Relaxed point defects in CuVO3 (R-3)

Each is one defect in a periodic cell, named by the atoms that it adds and removes. Nearby atoms may have rearranged, and its site needn't be the most stable one. Unless it was free, the lattice is the bulk crystal's, which may come from another functional.

V in place of one O atom (Cu16O47V17, charge +6, atomic moments summing to 0.9 μB), loosely relaxed in r2SCAN:
80
Lattice="-4.9287 -8.5367 0 -9.8574 0 0 -4.9287 -2.8456 -9.3726" pbc="T T T"
V -9.883 -8.607 -9.059
V -7.394 -4.271 -9.088
V -14.76 -8.603 -9.039
O -9.143 -7.114 -8.382
O -13.828 -9.872 -8.265
O -8.908 -9.869 -8.267
O -16.388 -8.763 -8.273
O -11.45 -8.764 -8.285
O -14.178 -7.089 -8.276
O -6.481 -5.632 -8.346
O -9.007 -4.5 -8.311
O -6.782 -2.831 -8.301
O -13.962 -4.379 -8.229
O -11.647 -2.992 -8.197
O -11.469 -5.551 -8.134
Cu -12.359 -7.227 -7.499
Cu -7.372 -7.145 -7.389
Cu -9.826 -2.905 -7.38
Cu -5.037 -2.78 -7.422
V -12.556 -4.328 -7.16
Cu -9.778 -5.745 -6.819
Cu -12.344 -9.951 -6.681
Cu -17.146 -9.893 -6.571
Cu -14.832 -5.701 -6.598
O -10.519 -9.991 -5.775
O -13.135 -8.283 -5.792
O -8.203 -8.339 -5.786
O -15.723 -7.209 -5.788
O -10.707 -7.177 -5.807
O -8.082 -5.722 -5.803
O -5.792 -4.067 -5.771
O -12.934 -3.06 -5.757
O -8.413 -2.957 -5.784
O -15.357 -9.989 -5.697
O -12.804 -5.532 -5.71
V -9.797 -8.476 -5.034
V -14.744 -8.423 -4.992
V -7.425 -4.318 -5.014
V -12.261 -7.103 -4.447
V -7.379 -7.12 -4.377
V -5.07 -2.74 -4.443
V -12.467 -4.201 -4.345
V -9.673 -2.647 -4.341
O -13.862 -7.168 -3.682
O -11.353 -2.946 -3.672
O -4.219 -1.394 -3.678
O -6.402 -8.382 -3.602
O -11.318 -8.343 -3.645
O -8.971 -7.275 -3.61
O -11.537 -5.605 -3.611
O -6.754 -5.603 -3.642
O -8.899 -4.109 -3.648
O -6.55 -2.947 -3.596
O -4.126 -4.165 -3.519
O -9.11 -1.265 -3.489
Cu -7.278 -1.323 -2.837
Cu -9.779 -5.666 -2.681
Cu -2.44 -1.391 -2.692
Cu -4.993 -5.743 -2.636
Cu -14.813 -8.537 -1.975
Cu -9.82 -8.491 -2.046
Cu -7.401 -4.308 -2.031
Cu -12.31 -4.333 -1.686
O -3.321 -2.7 -1.159
O -13.003 -8.593 -1.061
O -8.045 -8.618 -1.093
O -5.791 -6.971 -1.084
O -13.261 -5.89 -1.094
O -8.351 -5.844 -1.072
O -10.484 -4.369 -1.115
O -5.632 -4.326 -1.053
O -10.772 -1.571 -1.065
O -5.78 -1.545 -1.14
O -10.721 -7.025 -1.009
O -8.234 -2.811 -0.987
V -7.406 -7.148 -0.323
V -9.953 -2.937 -0.275
V -4.828 -2.932 -0.322
V -12.312 -7.072 -0.235
V -7.319 -1.463 -0.211

V in place of one O atom (Cu16O47V17, charge -2, atomic moments summing to 4.5 μB), loosely relaxed in r2SCAN:
80
Lattice="-4.9287 -8.5367 0 -9.8574 0 0 -4.9287 -2.8456 -9.3726" pbc="T T T"
V -9.847 -8.571 -9.079
V -7.388 -4.339 -9.102
V -14.773 -8.598 -9.029
O -13.847 -9.916 -8.268
O -8.912 -9.909 -8.276
O -11.447 -8.757 -8.307
O -16.379 -8.713 -8.254
O -9.147 -7.151 -8.334
O -14.077 -7.134 -8.269
O -11.379 -5.56 -8.33
O -6.462 -5.611 -8.264
O -13.832 -4.486 -8.299
O -8.976 -4.435 -8.341
O -11.619 -2.922 -8.263
O -6.752 -2.829 -8.334
Cu -12.238 -7.166 -7.448
Cu -4.994 -2.842 -7.449
Cu -7.469 -7.082 -7.32
Cu -9.844 -2.959 -7.291
V -12.232 -4.275 -7.027
Cu -12.309 -9.954 -6.715
Cu -17.24 -9.85 -6.65
Cu -14.817 -5.735 -6.686
Cu -10.068 -5.18 -5.977
O -5.73 -4.072 -5.857
O -15.462 -9.957 -5.753
O -10.515 -9.929 -5.8
O -13.188 -8.383 -5.777
O -8.259 -8.309 -5.768
O -15.745 -7.204 -5.776
O -10.776 -7.119 -5.808
O -13.169 -2.982 -5.797
O -8.369 -2.934 -5.804
O -12.967 -5.658 -5.741
O -8.135 -5.697 -5.731
V -14.79 -8.486 -4.982
V -9.886 -8.449 -5.015
V -7.269 -4.27 -4.972
V -12.268 -4.261 -4.559
V -12.358 -7.101 -4.48
V -9.702 -2.789 -4.452
V -4.835 -2.789 -4.492
V -7.423 -7.083 -4.403
O -11.332 -8.369 -3.669
O -6.477 -2.964 -3.707
O -11.363 -2.934 -3.662
O -4.196 -1.351 -3.682
O -6.49 -8.402 -3.632
O -13.97 -7.22 -3.635
O -9.005 -7.214 -3.595
O -6.68 -5.624 -3.629
O -8.909 -4.13 -3.63
O -9.172 -1.306 -3.602
O -11.637 -5.631 -3.47
O -4.021 -4.118 -3.544
Cu -7.321 -1.394 -2.89
Cu -2.437 -1.422 -2.673
Cu -9.819 -5.665 -2.599
Cu -4.91 -5.71 -2.629
Cu -9.846 -8.519 -2.062
Cu -14.825 -8.576 -2.032
Cu -7.326 -4.326 -2.047
Cu -12.326 -4.33 -1.786
O -12.995 -8.59 -1.175
O -8.274 -2.813 -1.177
O -5.802 -1.579 -1.214
O -8.067 -8.61 -1.117
O -5.805 -7.033 -1.087
O -13.27 -5.891 -1.05
O -8.316 -5.842 -1.056
O -5.563 -4.388 -1.072
O -3.299 -2.719 -1.068
O -10.778 -1.569 -1.059
O -10.692 -7.014 -1.017
O -10.508 -4.365 -1.016
V -7.391 -7.184 -0.308
V -12.304 -7.162 -0.219
V -9.851 -2.895 -0.229
V -4.921 -2.871 -0.201
V -7.376 -1.499 -0.191

V in place of one Cu atom (Cu15O48V17, charge +4), relaxed in r2SCAN:
80
Lattice="-4.9287 -8.5367 0 -9.8574 0 0 -4.9287 -2.8456 -9.3726" pbc="T T T"
V -14.77 -8.534 -9.066
V -9.909 -8.484 -9.108
V -7.388 -4.333 -9.099
V -12.243 -4.244 -9.092
O -13.818 -9.832 -8.305
O -16.379 -8.721 -8.31
O -11.479 -8.685 -8.293
O -9.182 -7.087 -8.286
O -14.131 -7.045 -8.313
O -11.397 -5.56 -8.268
O -6.439 -5.608 -8.297
O -8.963 -4.42 -8.283
O -11.609 -2.781 -8.297
O -9.073 -10 -8.193
O -13.967 -4.187 -8.196
O -6.505 -2.859 -8.217
Cu -12.333 -7.092 -7.36
Cu -7.395 -7.144 -7.374
Cu -9.808 -2.844 -7.373
V -4.924 -2.837 -7.327
Cu -17.239 -9.971 -6.688
Cu -12.335 -9.926 -6.662
Cu -14.811 -5.711 -6.693
Cu -9.867 -5.689 -6.668
O -10.468 -10.044 -5.855
O -13.206 -8.363 -5.754
O -8.258 -8.389 -5.784
O -15.741 -7.241 -5.758
O -10.793 -7.245 -5.791
O -13.014 -5.738 -5.771
O -8.06 -5.718 -5.783
O -10.751 -4.122 -5.778
O -5.792 -4.044 -5.845
O -13.327 -2.992 -5.837
O -8.34 -2.949 -5.792
O -15.454 -10.005 -5.75
V -14.802 -8.54 -4.979
V -9.84 -8.509 -5.012
V -12.323 -4.305 -5.004
V -7.437 -4.258 -5.016
V -12.346 -7.142 -4.368
V -7.373 -7.108 -4.378
V -9.885 -2.829 -4.374
V -4.938 -2.853 -4.344
O -11.388 -8.438 -3.636
O -6.466 -8.411 -3.591
O -13.925 -7.281 -3.579
O -9 -7.283 -3.64
O -11.675 -5.65 -3.638
O -6.734 -5.628 -3.64
O -4.017 -4.161 -3.599
O -8.92 -4.148 -3.639
O -11.484 -3.011 -3.625
O -6.541 -2.99 -3.614
O -9.211 -1.387 -3.597
O -4.266 -1.384 -3.619
Cu -9.859 -5.689 -2.753
Cu -4.949 -5.701 -2.687
Cu -7.399 -1.405 -2.684
Cu -2.456 -1.419 -2.695
Cu -9.803 -8.565 -2.014
Cu -14.781 -8.543 -1.972
Cu -12.357 -4.295 -2.007
Cu -7.394 -4.226 -2.011
O -12.963 -8.582 -1.059
O -10.692 -6.969 -1.128
O -5.782 -6.933 -1.079
O -8.314 -5.781 -1.112
O -10.529 -4.321 -1.118
O -3.312 -2.692 -1.061
O -10.8 -1.546 -1.079
O -8.031 -8.565 -0.982
O -13.239 -5.82 -0.982
O -5.603 -4.313 -1.041
O -8.266 -2.672 -0.99
O -5.852 -1.518 -1.043
V -12.235 -7.124 -0.324
V -7.4 -7.044 -0.318
V -9.896 -2.895 -0.331
V -4.912 -2.84 -0.261

V in place of one Cu atom (Cu15O48V17, charge +3, atomic moments summing to 0.7 μB), loosely relaxed in r2SCAN:
80
Lattice="-4.9287 -8.5367 0 -9.8574 0 0 -4.9287 -2.8456 -9.3726" pbc="T T T"
V -14.774 -8.54 -9.057
V -9.866 -8.523 -9.066
V -12.291 -4.255 -9.057
V -7.387 -4.278 -9.069
O -8.977 -9.914 -8.267
O -13.836 -9.835 -8.283
O -16.383 -8.696 -8.296
O -11.467 -8.689 -8.296
O -9.183 -7.072 -8.292
O -14.125 -7.047 -8.308
O -11.398 -5.572 -8.272
O -6.442 -5.589 -8.303
O -8.979 -4.431 -8.288
O -13.962 -4.294 -8.263
O -11.625 -2.781 -8.292
O -6.624 -2.816 -8.275
Cu -12.329 -7.094 -7.363
Cu -7.388 -7.115 -7.37
Cu -9.839 -2.859 -7.376
V -4.919 -2.852 -7.263
Cu -17.229 -9.952 -6.706
Cu -12.346 -9.936 -6.683
Cu -14.798 -5.72 -6.694
Cu -9.86 -5.696 -6.684
O -15.455 -10.004 -5.753
O -10.499 -10.034 -5.834
O -13.199 -8.362 -5.761
O -8.248 -8.388 -5.775
O -15.734 -7.239 -5.753
O -10.798 -7.239 -5.785
O -13.009 -5.738 -5.752
O -8.061 -5.733 -5.782
O -10.736 -4.123 -5.78
O -5.778 -4.074 -5.822
O -13.287 -2.964 -5.809
O -8.345 -2.955 -5.789
V -14.794 -8.542 -4.982
V -9.85 -8.52 -5.007
V -12.312 -4.291 -4.995
V -7.428 -4.271 -5.004
V -12.343 -7.127 -4.367
V -7.387 -7.121 -4.374
V -9.869 -2.838 -4.385
V -4.936 -2.856 -4.347
O -11.395 -8.44 -3.629
O -6.468 -8.426 -3.591
O -13.933 -7.283 -3.578
O -9.011 -7.285 -3.622
O -11.665 -5.648 -3.62
O -6.739 -5.641 -3.632
O -8.92 -4.158 -3.635
O -4.01 -4.163 -3.596
O -11.468 -3.01 -3.625
O -6.54 -2.991 -3.612
O -9.2 -1.386 -3.606
O -4.265 -1.382 -3.616
Cu -9.855 -5.691 -2.708
Cu -4.945 -5.688 -2.667
Cu -7.39 -1.408 -2.672
Cu -2.462 -1.418 -2.68
Cu -14.778 -8.551 -1.997
Cu -9.835 -8.561 -2.014
Cu -12.331 -4.28 -2.007
Cu -7.404 -4.25 -2
O -12.961 -8.58 -1.085
O -10.699 -6.96 -1.087
O -5.789 -6.939 -1.096
O -8.324 -5.797 -1.086
O -10.518 -4.306 -1.104
O -5.596 -4.307 -1.06
O -3.318 -2.688 -1.089
O -10.8 -1.531 -1.092
O -8.048 -8.566 -1.031
O -13.243 -5.812 -1.034
O -8.258 -2.673 -1.034
O -5.851 -1.517 -1.048
V -12.284 -7.12 -0.316
V -7.381 -7.08 -0.313
V -9.879 -2.864 -0.325
V -4.907 -2.847 -0.298

One Cu vacancy (Cu37O114V38, charge -1), relaxed in r2SCAN:
189
Lattice="7.393 9.9595 4.6863 12.3217 -1.4228 -4.6863 -4.9287 11.3823 -4.6863" pbc="T T T"
O 8.276 8.299 -8.299
O 5.51 10.023 -8.299
O 8.387 11.558 -8.299
Cu 7.402 7.216 -6.715
Cu 5.014 11.318 -6.717
Cu 9.755 11.339 -6.716
O 8.99 4.429 -5.767
O 6.469 5.604 -5.77
O 11.387 5.574 -5.757
O 9.193 7.078 -5.752
O 1.595 8.694 -5.757
O 3.996 9.84 -5.752
O 1.803 11.341 -5.766
O 11.625 11.339 -5.769
O 4.081 12.937 -5.77
O 8.986 12.961 -5.753
O 11.383 14.11 -5.767
O 9.193 15.613 -5.756
O 4.259 7.072 -5.746
O 6.516 8.665 -5.705
O 11.458 8.691 -5.747
O 8.952 9.849 -5.703
O 6.709 11.366 -5.703
O 6.458 14.117 -5.746
V 7.386 4.288 -4.996
V 12.318 4.256 -4.984
V -0.01 8.546 -4.983
V 4.938 8.542 -4.969
V 9.847 8.543 -4.968
V 2.484 12.801 -4.996
V 7.392 12.794 -4.967
V 12.306 12.791 -4.996
V 9.868 17.077 -4.984
V 12.331 1.399 -4.365
V 4.926 5.699 -4.391
V 9.859 5.69 -4.384
V -2.492 9.96 -4.365
V 2.46 9.956 -4.383
V 7.392 9.96 -4.414
V 12.313 9.954 -4.391
V 4.935 14.225 -4.39
V 9.853 14.232 -4.383
V 12.335 18.518 -4.365
O 8.304 0.126 -3.616
O 10.732 1.262 -3.597
O 8.056 2.894 -3.615
O 12.984 2.892 -3.612
O 5.862 4.387 -3.62
O 10.789 4.377 -3.608
O 3.326 5.532 -3.609
O 8.255 5.538 -3.611
O 13.188 5.534 -3.607
O 5.578 7.148 -3.586
O 10.521 7.142 -3.593
O 0.661 7.152 -3.608
O -1.527 8.649 -3.61
O 3.387 8.658 -3.592
O 8.325 8.654 -3.595
O 13.258 8.652 -3.61
O 0.859 9.807 -3.607
O 5.796 9.802 -3.595
O 10.733 9.794 -3.584
O -1.811 11.415 -3.599
O 3.131 11.422 -3.612
O 8.055 11.42 -3.595
O 12.981 11.421 -3.621
O 0.94 12.915 -3.613
O 5.863 12.935 -3.585
O 10.788 12.918 -3.611
O -1.58 14.085 -3.614
O 3.331 14.069 -3.62
O 8.266 14.079 -3.592
O 13.178 14.068 -3.613
O 5.59 15.694 -3.609
O 10.526 15.693 -3.608
O 15.45 15.667 -3.616
O 8.325 17.192 -3.607
O 13.253 17.199 -3.599
O 10.716 18.337 -3.611
Cu 4.931 2.846 -2.69
Cu 9.857 2.838 -2.684
Cu 14.787 2.842 -2.683
Cu -2.471 7.114 -2.683
Cu 2.46 7.113 -2.688
Cu 7.39 7.12 -2.693
Cu 12.323 7.113 -2.688
Cu -0.009 11.386 -2.684
Cu 4.935 11.381 -2.694
Cu 9.852 11.378 -2.692
Cu 14.783 11.387 -2.691
Cu 2.461 15.647 -2.69
Cu 7.391 15.656 -2.687
Cu 12.327 15.656 -2.685
Cu 9.859 19.925 -2.683
Cu 4.927 0.005 -1.996
Cu 2.465 4.269 -2
Cu 7.393 4.27 -2.002
Cu 12.324 4.263 -1.995
Cu -0.008 8.535 -1.994
Cu 4.926 8.539 -1.988
Cu 9.854 8.534 -1.989
Cu 14.783 8.537 -2
Cu 2.464 12.803 -2.003
Cu 7.394 12.805 -1.987
Cu 12.317 12.804 -2.003
Cu 17.243 12.803 -1.998
Cu 0.003 17.07 -1.998
Cu 4.927 17.072 -2.001
Cu 9.858 17.079 -1.995
O 4.065 1.579 -1.068
O 1.53 2.728 -1.097
O 6.472 2.724 -1.086
O -0.668 4.23 -1.078
O 4.268 4.228 -1.083
O 9.193 4.229 -1.079
O 1.598 5.846 -1.076
O 6.527 5.848 -1.079
O 11.457 5.844 -1.076
O 16.383 5.846 -1.08
O 3.994 6.997 -1.074
O 8.921 6.997 -1.074
O 13.852 7 -1.076
O 1.796 8.497 -1.075
O 6.727 8.497 -1.071
O 11.656 8.498 -1.074
O 16.587 8.499 -1.095
O 4.062 10.118 -1.074
O 8.991 10.115 -1.072
O 13.916 10.121 -1.085
O 1.529 11.267 -1.079
O 6.459 11.267 -1.072
O 11.385 11.267 -1.079
O 16.314 11.269 -1.069
O 4.264 12.765 -1.079
O 9.193 12.765 -1.073
O 14.118 12.781 -1.085
O 1.585 14.375 -1.086
O 6.525 14.385 -1.075
O 11.455 14.385 -1.079
O 3.99 15.531 -1.085
O 8.924 15.538 -1.075
O 1.796 17.032 -1.068
O 6.727 17.035 -1.075
O 4.06 18.653 -1.096
O 6.459 19.805 -1.079
V 2.45 1.424 -0.298
V 4.928 5.686 -0.299
V 9.858 5.688 -0.298
V 17.254 9.949 -0.298
V 2.46 9.96 -0.298
V 7.392 9.959 -0.293
V 12.325 9.962 -0.299
V 4.923 14.231 -0.299
V 9.858 14.231 -0.297
V 2.471 18.508 -0.298
V 4.935 2.836 0.294
V 2.462 7.111 0.298
V 7.391 7.112 0.298
V 12.322 7.115 0.298
V 4.925 11.383 0.297
V 9.856 11.383 0.298
V 14.787 11.394 0.293
V 2.45 15.649 0.293
V 7.39 15.652 0.298
O 5.599 4.306 1.068
O 3.398 5.803 1.077
O 8.323 5.804 1.076
O 5.793 6.958 1.078
O 10.722 6.959 1.076
O 3.128 8.575 1.075
O 8.057 8.574 1.078
O 12.987 8.579 1.076
O 5.859 10.075 1.079
O 10.789 10.075 1.078
O 3.327 11.229 1.076
O 8.257 11.228 1.079
O 13.183 11.233 1.069
O 5.592 12.845 1.077
O 10.523 12.844 1.075
O 3.391 14.338 1.068
O 8.324 14.343 1.076
O 5.789 15.495 1.077
Cu 4.927 8.534 2.005
Cu 9.859 8.539 2.005
Cu 7.389 12.807 2.005
Cu 7.392 9.96 2.69
O 6.46 8.426 3.616
O 9.186 9.919 3.616
O 6.53 11.535 3.616
